Relaxed point defects in KTlTiO3 (Pbcm)

Each is one defect in a periodic cell, named by the atoms that it adds and removes. Nearby atoms may have rearranged, and its site needn't be the most stable one. Unless it was free, the lattice is the bulk crystal's, which may come from another functional.

O in place of one Ti atom (K16O49Ti15Tl16, charge +2), loosely relaxed in r2SCAN:
96
Lattice="10.2013 -7.0528 0 -10.2013 -7.0528 0 0 -7.0528 -10.9633" pbc="T T T"
O -3.893 -15.802 -10.948
O 1.198 -12.303 -10.941
O 3.701 -12.183 -10.949
O -1.17 -8.778 -10.924
O -7.265 -11.566 -9.816
O 3.229 -17.318 -9.682
Tl -0.121 -18.869 -9.588
Ti -2.65 -15.171 -9.597
K -6.123 -14.789 -9.553
Tl 0.789 -14.709 -9.627
K 4.204 -14.697 -9.567
O -2.877 -13.423 -9.603
O 7.924 -13.39 -9.591
Ti 2.437 -11.632 -9.593
Tl -0.992 -11.399 -9.552
K 6.267 -11.268 -9.644
O 2.172 -9.797 -9.586
Ti -2.499 -8.087 -9.592
Tl 0.651 -8.146 -9.575
K -4.303 -11.129 -9.484
O 1.256 -12.418 -8.272
O -1.179 -8.794 -8.269
O -3.836 -15.881 -8.231
O -1.31 -15.597 -8.205
O 3.743 -12.119 -8.247
O -3.732 -8.553 -8.21
O 1.058 -6.459 -8.148
O -6.482 -12.383 -8.012
Tl 0.734 -16.729 -7.025
O 2.727 -14.659 -7.015
Ti -2.563 -16.394 -6.889
K -4.234 -13.435 -6.861
Ti 2.578 -12.91 -6.877
O 7.672 -11.102 -6.912
O -2.865 -11.025 -6.886
K 5.983 -13.271 -6.815
K 4.38 -9.975 -6.776
K -6.025 -9.925 -6.768
Ti -2.587 -9.299 -6.831
Ti 2.504 -6.169 -6.83
Tl -0.949 -13.195 -6.744
Tl -0.939 -6.336 -6.726
Tl 1 -9.76 -6.593
O 2.894 -7.862 -6.556
O -1.248 -15.76 -5.522
O -6.346 -12.482 -5.496
O 1.303 -12.471 -5.478
O 6.42 -8.866 -5.469
O -1.258 -8.812 -5.477
O -3.787 -8.68 -5.474
O 1.293 -5.37 -5.55
O 3.829 -12.347 -5.443
Tl 0.925 -14.962 -4.27
Tl -0.799 -4.245 -4.254
O -2.686 -13.489 -4.198
K -4.21 -11.237 -4.192
O -7.354 -10.094 -4.21
K 4.225 -7.836 -4.168
Ti 2.636 -4.777 -4.171
Ti 2.584 -11.849 -4.067
Ti -2.524 -8.15 -4.096
Ti 7.638 -8.19 -4.143
K -5.955 -7.758 -4.108
O -2.465 -6.384 -4.1
Tl -0.852 -11.359 -3.987
K 6.04 -11.296 -3.968
O 2.484 -10.096 -4.037
Tl 0.888 -7.824 -3.926
O 1.262 -12.724 -2.78
O 3.794 -5.41 -2.757
O 1.275 -5.208 -2.752
O -1.267 -8.828 -2.732
O 6.385 -8.764 -2.742
O 8.918 -8.748 -2.74
O -3.805 -8.622 -2.749
O 3.761 -12.275 -2.606
O -7.104 -7.748 -1.592
K -5.817 -10.005 -1.507
K 4.116 -9.775 -1.47
K 5.94 -6.275 -1.464
Tl -0.996 -6.087 -1.474
Tl 0.969 -2.686 -1.543
Tl -0.996 -13.388 -1.428
Ti 2.465 -13.2 -1.41
O -2.867 -11.031 -1.423
Ti -2.664 -9.294 -1.36
Ti 7.616 -9.315 -1.393
Ti 2.495 -5.832 -1.365
O 2.466 -7.6 -1.26
O -2.764 -4.009 -1.347
Tl 0.64 -9.694 -1.221
K -4.317 -6.318 -1.246
O -9.085 -6.49 -0.051
O -1.353 -8.63 -0.023
O 6.471 -8.583 -0.007
O -6.572 -5.045 -0.005

O in place of one Ti atom (K16O49Ti15Tl16, charge -2), loosely relaxed in r2SCAN:
96
Lattice="10.2013 -7.0528 0 -10.2013 -7.0528 0 0 -7.0528 -10.9633" pbc="T T T"
O 1.424 -12.576 -10.898
O 3.901 -12.072 -10.939
O 2.812 -17.922 -10.172
Tl -0.259 -18.243 -9.796
K -4.627 -11.544 -9.702
O 2.037 -16.825 -9.65
Ti -2.652 -15.359 -9.615
K 4.117 -14.87 -9.643
O 6.896 -13.778 -9.595
O -2.597 -13.578 -9.558
Ti 2.57 -11.693 -9.592
O 2.343 -9.929 -9.63
Ti -2.81 -8.399 -9.609
K 6.126 -11.293 -9.548
K -6.127 -14.849 -9.435
Tl 0.645 -14.688 -9.36
Tl -1.138 -11.56 -9.392
Tl 0.764 -7.511 -9.17
O -1.433 -16.186 -8.293
O -3.912 -9.231 -8.251
O -3.928 -15.817 -8.214
O 1.33 -12.369 -8.208
O 3.855 -12.143 -8.242
O -1.437 -8.65 -8.229
O -6.324 -12.567 -7.972
O -9.174 -12.292 -7.959
O 2.999 -14.616 -6.963
K 5.915 -13.576 -6.975
O -2.204 -11.271 -6.968
Ti -2.722 -16.542 -6.88
Ti -7.684 -12.891 -6.879
Ti 2.707 -12.88 -6.88
O 7.195 -11.223 -6.861
Tl 0.719 -10.021 -6.945
Ti -2.548 -9.515 -6.89
O 2.259 -7.646 -6.868
Tl 0.845 -16.919 -6.831
K -4.089 -13.351 -6.809
K -6.059 -10.014 -6.841
K 4.102 -9.748 -6.768
Tl -1.02 -5.991 -6.694
Tl -0.732 -13.418 -6.429
O -1.403 -16.156 -5.473
O 1.37 -12.333 -5.499
O 3.899 -12.272 -5.544
O -3.848 -9.119 -5.528
O -1.342 -8.787 -5.528
O 6.295 -8.756 -5.492
O 1.267 -5.042 -5.358
O -6.415 -12.44 -5.342
Tl 0.877 -7.775 -4.524
K -5.879 -7.728 -4.363
O -2.544 -13.567 -4.287
K 6.021 -11.298 -4.262
O -2.962 -6.6 -4.253
O 2.829 -9.95 -4.174
Ti -2.672 -8.327 -4.169
Ti 7.619 -8.278 -4.166
Ti 2.605 -11.708 -4.149
K -4.153 -11.378 -4.022
O -7.451 -9.916 -4.034
K 4.241 -7.685 -3.97
Ti 2.633 -4.654 -4.045
Tl 1.035 -15.084 -3.894
Tl -0.798 -4.228 -3.868
Tl -0.817 -11.302 -3.751
O 3.879 -12.527 -2.91
O -3.919 -8.905 -2.777
O -1.399 -8.771 -2.776
O 6.382 -8.817 -2.767
O 1.364 -12.021 -2.718
O 8.919 -8.768 -2.746
O 1.444 -5.393 -2.663
O 3.965 -5.147 -2.667
K -3.941 -6.395 -1.594
O -2.598 -11.194 -1.517
K 4.238 -10.005 -1.539
Tl 1.02 -9.28 -1.535
O -8.243 -7.544 -1.49
O -2.482 -4.151 -1.548
Ti 2.767 -12.939 -1.429
K -6.14 -9.622 -1.408
Ti -2.629 -9.436 -1.412
Ti 7.591 -9.449 -1.407
Tl -0.601 -13.593 -1.324
O 3.177 -7.568 -1.31
Tl -0.632 -6.26 -1.339
Ti 2.802 -5.837 -1.332
K 6.062 -6.357 -1.246
Tl 0.753 -2.751 -0.835
O 2.058 -11.353 -0.399
O -6.098 -6.027 -0.297
O 6.263 -9.168 -0.034
O -3.883 -8.881 -0.008
O -1.361 -8.815 -0.04
O -1.454 -1.629 -0.043

O in place of one Ti atom (K16O49Ti15Tl16, charge -4), relaxed in r2SCAN:
96
Lattice="10.2013 -7.0528 0 -10.2013 -7.0528 0 0 -7.0528 -10.9633" pbc="T T T"
O -3.848 -15.604 -10.96
O -1.352 -15.862 -10.94
O 2.747 -17.161 -10.061
K 4.235 -14.886 -9.82
Tl -0.809 -11.244 -9.755
Tl 0.921 -8.364 -9.702
Tl 0.932 -18.832 -9.604
Ti -2.572 -15.143 -9.588
O 7.046 -13.702 -9.605
O -2.567 -13.374 -9.557
Ti 2.806 -11.744 -9.587
K -4.715 -11.357 -9.565
K 6.268 -11.201 -9.6
Ti -2.78 -8.356 -9.588
Tl 0.752 -14.658 -9.456
K -6.045 -14.605 -9.536
O 3.436 -10.112 -9.518
O 2.342 -16.365 -8.876
O 3.766 -12.733 -8.256
O -1.327 -15.757 -8.196
O -3.847 -15.67 -8.22
O 1.39 -11.883 -8.184
O -3.993 -9.038 -8.201
O -1.475 -8.783 -8.195
O -6.472 -12.435 -7.981
O 1.184 -6.586 -8.043
Tl 0.648 -16.96 -6.976
K 5.966 -13.434 -6.989
Tl -0.966 -13.093 -6.979
Tl -0.908 -6.374 -6.98
Ti -2.676 -16.326 -6.857
O 7.289 -11.017 -6.889
K 4.366 -10.034 -6.939
Ti -7.572 -13.227 -6.816
Ti 2.428 -12.856 -6.849
K -6.211 -9.946 -6.843
Ti -2.694 -9.428 -6.81
O 1.987 -14.587 -6.726
K -4.319 -13.391 -6.69
Tl 0.975 -9.585 -6.73
O -2.723 -11.187 -6.633
O 3.167 -7.834 -6.476
O 3.772 -12.416 -5.594
O -1.41 -15.644 -5.488
O 1.25 -12.075 -5.46
O -1.358 -8.806 -5.476
O 6.288 -8.804 -5.458
O -3.888 -8.709 -5.475
O 1.294 -5.509 -5.455
O -6.349 -12.316 -5.331
Tl 0.775 -14.778 -4.422
K 5.994 -11.3 -4.275
O -7.786 -10.007 -4.302
K -6.066 -7.85 -4.161
Ti 2.539 -4.725 -4.169
Tl -0.804 -4.379 -4.207
Ti 2.644 -11.735 -4.065
Ti -2.58 -8.173 -4.097
Ti 7.51 -8.183 -4.082
O -3.013 -13.511 -4.024
Tl -0.818 -11.38 -3.97
K -4.236 -11.176 -4.034
O 2.888 -9.993 -3.985
K 4.257 -7.712 -4.026
O -2.532 -6.405 -4.015
Tl 0.939 -7.888 -3.946
O 3.937 -12.497 -2.954
O -3.867 -8.674 -2.752
O 1.258 -5.36 -2.757
O 1.409 -12.214 -2.654
O 6.33 -8.986 -2.736
O -1.351 -8.866 -2.748
O 8.828 -8.605 -2.712
O 3.792 -5.132 -2.676
O -7.22 -7.921 -1.806
Tl 1.052 -2.529 -1.78
K 4.128 -10.055 -1.456
Ti -7.498 -6.177 -1.454
K -4.118 -6.248 -1.498
O -2.313 -4.14 -1.479
Ti 7.639 -9.442 -1.393
O 2.607 -7.592 -1.413
K 6.032 -6.374 -1.367
Tl -0.761 -6.23 -1.355
Ti 2.609 -5.81 -1.365
Tl -0.876 -13.357 -1.266
O -3.036 -11.006 -1.311
Ti -2.666 -9.295 -1.339
K -5.793 -9.972 -1.16
Tl 0.868 -9.717 -1.14
O -6.319 -5.539 -0.29
O -8.979 -6.492 -0.213
O 6.304 -9.145 -0.015
O 3.934 -5.448 -0.001
O 1.46 -4.951 -0.038
O -1.427 -1.592 -0.012

O in place of one Ti atom (K16O49Ti15Tl16, charge +1, atomic moments summing to 0.9 μB), loosely relaxed in r2SCAN:
96
Lattice="10.2013 -7.0528 0 -10.2013 -7.0528 0 0 -7.0528 -10.9633" pbc="T T T"
O 1.181 -12.273 -10.952
O -3.897 -15.808 -10.942
O 3.689 -12.233 -10.929
O -1.154 -8.813 -10.905
O -7.323 -11.451 -9.93
O 3.219 -17.207 -9.778
Tl 0.778 -14.73 -9.656
Ti -2.655 -15.153 -9.599
K -6.138 -14.736 -9.58
K 4.209 -14.694 -9.55
O -2.871 -13.405 -9.644
O 7.926 -13.425 -9.583
Ti 2.433 -11.644 -9.596
Tl -1.017 -11.406 -9.574
K 6.325 -11.27 -9.604
O 2.197 -9.806 -9.604
Tl 0.66 -8.161 -9.568
Ti -2.502 -8.116 -9.574
Tl 0.041 -18.905 -9.546
K -4.379 -11.169 -9.465
O 1.265 -12.441 -8.276
O -3.85 -15.828 -8.228
O -1.32 -15.571 -8.204
O 3.75 -12.117 -8.249
O -1.2 -8.835 -8.25
O -3.75 -8.565 -8.204
O 1.084 -6.535 -8.144
O -6.421 -12.506 -8.03
Tl 0.738 -16.707 -7.017
O 2.782 -14.661 -7.004
Ti -2.584 -16.351 -6.882
Ti 2.592 -12.914 -6.882
O -2.91 -11.038 -6.865
O 7.59 -11.049 -6.908
K -4.243 -13.423 -6.817
K 5.979 -13.283 -6.809
Ti -7.604 -13.213 -6.826
Tl -0.938 -13.18 -6.755
K -6.033 -9.996 -6.782
K 4.395 -9.959 -6.807
Ti -2.602 -9.318 -6.819
Tl -0.95 -6.359 -6.781
Tl 1.033 -9.719 -6.59
O 2.913 -7.874 -6.499
O 1.322 -5.27 -5.595
O -1.254 -15.732 -5.513
O 1.308 -12.5 -5.485
O 3.831 -12.312 -5.463
O 6.41 -8.823 -5.451
O -3.801 -8.668 -5.472
O -6.343 -12.516 -5.396
O -1.282 -8.876 -5.449
Tl 0.928 -14.962 -4.262
Tl -0.782 -4.285 -4.315
O -2.686 -13.477 -4.151
K -4.227 -11.234 -4.162
O -7.322 -10.072 -4.199
Ti 2.637 -4.758 -4.172
Ti 2.579 -11.844 -4.079
Ti -2.536 -8.179 -4.08
Ti 7.642 -8.177 -4.124
K -5.953 -7.751 -4.113
K 4.212 -7.833 -4.134
Tl -0.847 -11.349 -4
K 6.062 -11.289 -3.997
O 2.437 -10.089 -4.031
Tl 0.868 -7.774 -3.969
O -2.49 -6.415 -4.026
O 1.269 -12.718 -2.789
O 1.25 -5.212 -2.763
O 3.777 -12.272 -2.661
O -1.274 -8.849 -2.716
O 6.391 -8.77 -2.73
O 8.924 -8.752 -2.728
O -3.815 -8.683 -2.744
O 3.777 -5.388 -2.698
O -7.053 -7.712 -1.57
Tl 0.96 -2.701 -1.553
K -5.839 -10.006 -1.462
K 4.114 -9.763 -1.503
Tl -1.013 -6.098 -1.495
Tl -1 -13.37 -1.398
Ti 2.482 -13.173 -1.418
O -2.859 -11.056 -1.377
Ti 7.625 -9.326 -1.387
K 5.931 -6.284 -1.441
Ti 2.472 -5.836 -1.372
Tl 0.651 -9.702 -1.259
Ti -2.665 -9.316 -1.341
O 2.419 -7.611 -1.308
K -4.327 -6.33 -1.277
O -2.757 -4.02 -1.349
O -9.068 -6.485 -0.066
O -6.592 -4.971 -0.09
O -1.359 -8.635 -0.014
O 6.479 -8.6 -0.005

O in place of one Ti atom (K16O49Ti15Tl16, charge -1, atomic moments summing to 0.9 μB), loosely relaxed in r2SCAN:
96
Lattice="10.2013 -7.0528 0 -10.2013 -7.0528 0 0 -7.0528 -10.9633" pbc="T T T"
O 1.399 -12.588 -10.912
O 3.885 -12.115 -10.948
O 2.845 -17.973 -10.121
Tl -0.598 -18.3 -9.76
K -4.489 -11.539 -9.68
O 2.38 -9.949 -9.656
Ti -2.63 -15.35 -9.62
K 4.194 -14.779 -9.626
O 6.989 -13.712 -9.596
O -2.481 -13.575 -9.575
Ti 2.563 -11.716 -9.604
K 6.041 -11.263 -9.566
Ti -2.77 -8.35 -9.608
K -6.116 -14.793 -9.5
O 2.273 -17.011 -9.402
Tl 0.681 -14.698 -9.382
Tl -1.067 -11.521 -9.401
Tl 0.79 -7.493 -9.211
O -1.424 -16.221 -8.303
O -3.894 -9.163 -8.251
O -3.909 -15.763 -8.226
O 1.301 -12.394 -8.219
O 3.83 -12.168 -8.248
O -1.41 -8.63 -8.222
O -6.376 -12.48 -8.031
O -9.222 -12.252 -7.992
O 2.96 -14.627 -6.964
K 5.897 -13.563 -6.962
O -2.245 -11.262 -6.991
Ti -2.73 -16.547 -6.886
Ti 2.675 -12.892 -6.88
Ti -7.722 -12.848 -6.918
O 7.162 -11.22 -6.889
Tl 0.733 -9.971 -6.946
Ti -2.545 -9.501 -6.893
O 2.263 -7.606 -6.915
Tl 0.799 -16.922 -6.797
K -4.156 -13.345 -6.803
K -6.047 -9.992 -6.843
K 4.111 -9.748 -6.801
Tl -1.046 -6.019 -6.728
Tl -0.761 -13.399 -6.47
O 3.879 -12.277 -5.555
O -1.409 -16.173 -5.48
O 1.356 -12.334 -5.466
O -3.826 -9.088 -5.528
O -1.317 -8.809 -5.521
O 6.299 -8.753 -5.504
O -6.432 -12.417 -5.381
O 1.254 -5.04 -5.373
Tl 0.898 -7.73 -4.54
K -5.875 -7.745 -4.362
O -2.557 -13.574 -4.262
K 6.009 -11.303 -4.279
O 2.874 -9.952 -4.19
Ti -2.638 -8.329 -4.162
Ti 7.615 -8.286 -4.161
O -2.893 -6.594 -4.236
Ti 2.618 -11.698 -4.148
Ti 2.63 -4.664 -4.054
K -4.159 -11.373 -4.025
O -7.475 -9.926 -4.012
K 4.25 -7.683 -3.997
Tl 1.035 -15.104 -3.885
Tl -0.816 -4.272 -3.884
Tl -0.813 -11.364 -3.782
O 3.873 -12.569 -2.931
O -3.897 -8.903 -2.783
O -1.369 -8.813 -2.762
O 6.375 -8.845 -2.776
O 8.91 -8.769 -2.742
O 1.437 -5.443 -2.688
O 3.947 -5.189 -2.684
O 1.425 -11.908 -2.621
K 4.246 -10.014 -1.553
Tl 0.947 -9.349 -1.591
K -3.967 -6.398 -1.611
O -2.649 -11.197 -1.471
O -8.143 -7.541 -1.462
O -2.505 -4.148 -1.498
Tl -0.645 -13.639 -1.355
Ti 2.77 -12.918 -1.429
K -6.119 -9.667 -1.419
Ti -2.632 -9.441 -1.406
Ti 7.581 -9.444 -1.401
O 3.142 -7.611 -1.284
K 6.046 -6.369 -1.267
Tl -0.663 -6.256 -1.331
Ti 2.782 -5.879 -1.339
Tl 0.773 -2.751 -0.859
O -6.078 -5.872 -0.306
O 1.948 -11.423 -0.135
O -1.435 -1.614 -0.053
O 6.271 -9.112 -0.027
O -1.342 -8.898 -0.02
O -3.875 -8.825 -0.016

O in place of one Ti atom (K16O49Ti15Tl16, charge -3, atomic moments summing to 0.8 μB), relaxed in r2SCAN:
96
Lattice="10.2013 -7.0528 0 -10.2013 -7.0528 0 0 -7.0528 -10.9633" pbc="T T T"
O -3.872 -15.656 -10.952
O -1.374 -15.903 -10.942
O 2.7 -16.811 -10.025
K 4.364 -14.75 -9.788
Tl -0.827 -11.283 -9.709
Tl 0.938 -8.438 -9.663
Tl 1.864 -18.99 -9.605
Ti -2.594 -15.18 -9.584
Tl 0.697 -14.441 -9.587
O 7.159 -13.695 -9.623
O -2.656 -13.416 -9.558
Ti 2.802 -11.726 -9.581
K 6.249 -11.224 -9.608
Ti -2.748 -8.369 -9.595
K -6.006 -14.66 -9.509
K -4.544 -11.349 -9.54
O 3.423 -10.097 -9.512
O 2.397 -16.048 -8.837
O -1.32 -15.758 -8.197
O -3.842 -15.743 -8.219
O 3.77 -12.683 -8.225
O 1.365 -11.91 -8.197
O -3.979 -8.989 -8.206
O -1.451 -8.837 -8.207
O -6.567 -12.31 -8.076
O 1.238 -6.627 -8.049
Tl 0.641 -16.939 -7.255
Tl -0.897 -6.42 -7.105
K 5.982 -13.424 -6.946
O 7.336 -11.059 -6.859
K 4.367 -10.072 -6.902
Ti -2.659 -16.367 -6.846
Ti -7.547 -13.217 -6.784
Tl -0.976 -13.125 -6.848
Ti 2.41 -12.849 -6.835
K -6.209 -9.868 -6.813
Ti -2.699 -9.445 -6.817
O 1.916 -14.556 -6.705
K -4.321 -13.425 -6.74
O -2.795 -11.201 -6.703
Tl 0.942 -9.622 -6.639
O 3.331 -7.765 -6.554
O -1.375 -15.719 -5.487
O 3.761 -12.463 -5.539
O 1.254 -12.016 -5.474
O -1.356 -8.873 -5.482
O 6.314 -8.825 -5.457
O -3.88 -8.712 -5.474
O -6.342 -12.272 -5.4
O 1.332 -5.598 -5.428
Tl 0.804 -14.886 -4.414
Tl -0.772 -4.387 -4.442
O -7.773 -10 -4.338
K 6.037 -11.319 -4.172
Ti 2.55 -4.71 -4.18
O -2.933 -13.514 -4.081
Ti 2.648 -11.737 -4.063
K -4.218 -11.191 -4.077
Ti -2.56 -8.203 -4.107
Ti 7.536 -8.198 -4.088
K -6.044 -7.829 -4.137
K 4.263 -7.709 -4.069
O 2.872 -9.992 -3.999
O -2.464 -6.437 -4.021
Tl -0.823 -11.477 -3.852
Tl 0.939 -7.945 -3.804
O 3.921 -12.445 -2.864
O -3.866 -8.664 -2.755
O 1.386 -12.308 -2.698
O -1.353 -8.924 -2.743
O 6.3 -8.913 -2.737
O 8.813 -8.678 -2.711
O 1.235 -5.226 -2.747
O 3.778 -5.177 -2.715
O -7.156 -7.873 -1.768
Tl 0.971 -2.562 -1.736
K 4.052 -9.96 -1.451
Ti -7.555 -6.171 -1.47
Tl -0.894 -6.131 -1.534
O -2.511 -4.172 -1.518
Ti 7.576 -9.46 -1.407
Ti -2.701 -9.32 -1.353
O 2.445 -7.55 -1.421
K 5.998 -6.364 -1.429
K -4.241 -6.304 -1.394
Ti 2.549 -5.775 -1.377
O -3.064 -11.03 -1.346
K -5.822 -9.994 -1.191
Tl -0.951 -13.403 -1.099
Tl 0.695 -9.808 -1.001
O -9.017 -6.546 -0.203
O -6.509 -5.408 -0.159
O 6.283 -9.106 -0.012
O 3.9 -5.431 -0.019
O 1.437 -4.907 -0.027
O -1.422 -1.696 -0.02

O in place of one Tl atom (K16O49Ti16Tl15, charge +1), loosely relaxed in r2SCAN:
96
Lattice="10.2013 -7.0528 0 -10.2013 -7.0528 0 0 -7.0528 -10.9633" pbc="T T T"
O -1.261 -16.101 -10.959
O 1.295 -19.709 -10.91
O -6.502 -11.92 -10.949
Tl -0.893 -18.668 -9.609
O 1.77 -16.97 -9.59
Ti -2.634 -15.431 -9.607
K 4.004 -15.061 -9.597
K -5.991 -14.76 -9.599
O 0.957 -14.077 -9.583
O -2.894 -13.71 -9.631
O 7.465 -13.604 -9.604
Tl -0.569 -12.027 -9.59
Ti 2.772 -11.807 -9.594
Ti -7.847 -11.703 -9.597
K 5.959 -11.396 -9.558
K -4.15 -11.302 -9.616
O 3.446 -10.205 -9.591
Ti -2.67 -8.31 -9.599
Tl 0.799 -8.099 -9.583
O -8.912 -12.651 -8.279
O -6.498 -11.943 -8.254
O -1.273 -16.112 -8.245
O -3.766 -16.019 -8.218
O 3.841 -12.752 -8.224
O -3.917 -8.906 -8.215
O -1.38 -8.828 -8.201
O 1.53 -11.801 -8.075
Tl 0.699 -15.51 -7.988
K -4.299 -13.477 -6.995
O 3.126 -7.522 -6.961
K 6.029 -13.464 -6.898
Ti -7.521 -12.877 -6.886
K 4.238 -9.962 -6.906
Ti -2.589 -16.566 -6.777
O 2.254 -14.785 -6.762
Ti 2.547 -12.906 -6.85
Ti -2.657 -9.432 -6.843
Tl -0.778 -6.425 -6.824
O 7.499 -11.256 -6.658
O -2.77 -11.201 -6.743
Tl 0.891 -9.735 -6.691
K -6.087 -9.787 -6.63
Tl -1.078 -13.006 -6.419
O -1.259 -15.93 -5.527
O 3.81 -12.471 -5.517
O -6.284 -12.266 -5.486
O 1.305 -12.251 -5.477
O -1.348 -8.871 -5.46
O 6.392 -8.856 -5.477
O -3.862 -8.734 -5.473
O 1.397 -5.357 -5.506
Tl -0.722 -4.181 -4.495
Tl 0.912 -15.026 -4.327
O -2.483 -13.539 -4.251
K 4.24 -7.74 -4.305
O 2.725 -10.001 -4.16
Ti 2.624 -11.76 -4.094
K -4.116 -11.368 -4.141
K 6.069 -11.346 -4.097
O -7.474 -10.002 -4.089
Ti -2.579 -8.251 -4.11
Ti 7.644 -8.249 -4.117
Ti 2.629 -4.709 -4.139
O -2.577 -6.491 -3.959
Tl 0.906 -7.954 -3.893
K -5.96 -7.748 -3.922
Tl -0.712 -11.221 -3.739
O 3.914 -12.257 -2.751
O -3.813 -8.909 -2.751
O 8.858 -8.938 -2.784
O 6.352 -8.693 -2.755
O 1.395 -12.399 -2.718
O -1.265 -8.841 -2.709
O 3.818 -5.413 -2.715
O 1.311 -5.18 -2.748
Tl -1.098 -5.932 -1.802
O -2.606 -11.279 -1.602
K 4.122 -9.776 -1.61
Ti -2.564 -9.532 -1.463
O 2.26 -7.721 -1.46
O -2.82 -4.147 -1.48
Tl 0.887 -2.676 -1.51
Tl -0.755 -13.484 -1.423
Ti 7.538 -9.435 -1.387
Ti 2.552 -5.844 -1.381
Ti 2.687 -12.868 -1.344
K -5.966 -9.963 -1.314
O -7.052 -7.509 -1.269
K -4.301 -6.448 -1.271
K 6.045 -6.388 -1.303
Tl 0.715 -8.444 -0.221
O 1.526 -4.753 -0.145
O -3.753 -9.021 -0.015
O 6.279 -8.893 -0.018
O 3.843 -5.688 -0.004
O -1.385 -1.802 -0.029

O in place of one Tl atom (K16O49Ti16Tl15, charge -1), loosely relaxed in r2SCAN:
96
Lattice="10.2013 -7.0528 0 -10.2013 -7.0528 0 0 -7.0528 -10.9633" pbc="T T T"
O 1.384 -19.739 -10.921
O -3.826 -15.796 -10.945
O 6.28 -15.814 -10.93
O 3.844 -12.4 -10.947
O -6.314 -12.296 -10.944
O -1.384 -8.683 -10.925
O 2.071 -17.108 -10.034
Tl -0.779 -18.285 -9.914
Tl -0.854 -11.231 -9.867
Tl 0.828 -7.923 -9.758
K -5.962 -14.836 -9.711
Ti -2.547 -15.267 -9.574
K 3.982 -14.786 -9.568
Ti -7.583 -11.9 -9.573
Ti 2.614 -11.742 -9.575
O -2.522 -13.494 -9.502
K -4.226 -11.284 -9.498
K 5.991 -11.247 -9.525
O 2.819 -9.998 -9.504
Ti -2.704 -8.181 -9.533
O 7.426 -13.481 -9.419
O 3.19 -17.186 -9.038
O -1.354 -15.981 -8.219
O -3.861 -15.783 -8.214
O -6.366 -12.627 -8.23
O -8.882 -12.409 -8.23
O 3.852 -12.377 -8.202
O 1.328 -12.294 -8.217
O -3.914 -8.849 -8.17
O -1.381 -8.729 -8.186
Tl 0.852 -16.697 -7.291
Tl -0.808 -13.339 -7.302
Tl -0.95 -6.16 -7.167
Tl 0.772 -9.779 -6.999
K 4.155 -9.802 -6.904
Ti -2.68 -16.447 -6.825
K -4.149 -13.374 -6.784
K 5.923 -13.427 -6.81
Ti -7.626 -12.957 -6.797
Ti 2.592 -12.865 -6.822
O 7.334 -11.143 -6.807
Ti -2.631 -9.368 -6.805
O 2.666 -14.627 -6.704
O -2.616 -11.136 -6.749
K -6.03 -9.834 -6.623
O 2.467 -7.659 -6.579
O -1.378 -15.932 -5.455
O -6.331 -12.376 -5.471
O 1.278 -12.314 -5.462
O 3.813 -12.202 -5.465
O 6.288 -8.757 -5.456
O -1.335 -8.743 -5.465
O 1.341 -5.105 -5.501
O -3.872 -8.801 -5.439
Tl 0.858 -14.868 -4.476
Tl -0.865 -11.398 -4.352
Tl 0.804 -7.773 -4.32
Tl -0.839 -4.383 -4.272
K 5.996 -11.247 -4.163
Ti 2.563 -11.705 -4.071
K -4.19 -11.286 -4.058
O -7.348 -9.961 -4.057
Ti 7.569 -8.255 -4.076
Ti -2.629 -8.208 -4.068
K 4.136 -7.784 -4.051
Ti 2.641 -4.652 -4.107
O -2.666 -13.544 -4.008
O 2.455 -9.944 -4.011
K -5.976 -7.657 -4.02
O -2.773 -6.453 -4.014
O 1.36 -12.53 -2.758
O 3.873 -12.184 -2.72
O 6.316 -8.876 -2.712
O -3.871 -8.832 -2.719
O -1.342 -8.772 -2.714
O 8.851 -8.835 -2.699
O 3.859 -5.329 -2.728
O 1.327 -5.097 -2.734
Tl 0.917 -2.643 -1.679
Tl -0.822 -13.309 -1.592
Tl 0.848 -9.571 -1.459
Ti 2.679 -12.966 -1.386
O -7.206 -7.635 -1.434
O 2.5 -7.584 -1.407
K -4.149 -6.283 -1.389
Ti 2.579 -5.815 -1.367
O -2.723 -11.143 -1.273
K -5.928 -9.946 -1.337
K 4.144 -9.826 -1.293
Ti -2.621 -9.383 -1.344
Ti 7.57 -9.37 -1.304
Tl -0.74 -6.359 -1.326
K 6.013 -6.342 -1.331
O -2.599 -4.076 -1.134
O -1.304 -8.812 -0.003
O 1.326 -5.082 -0.035
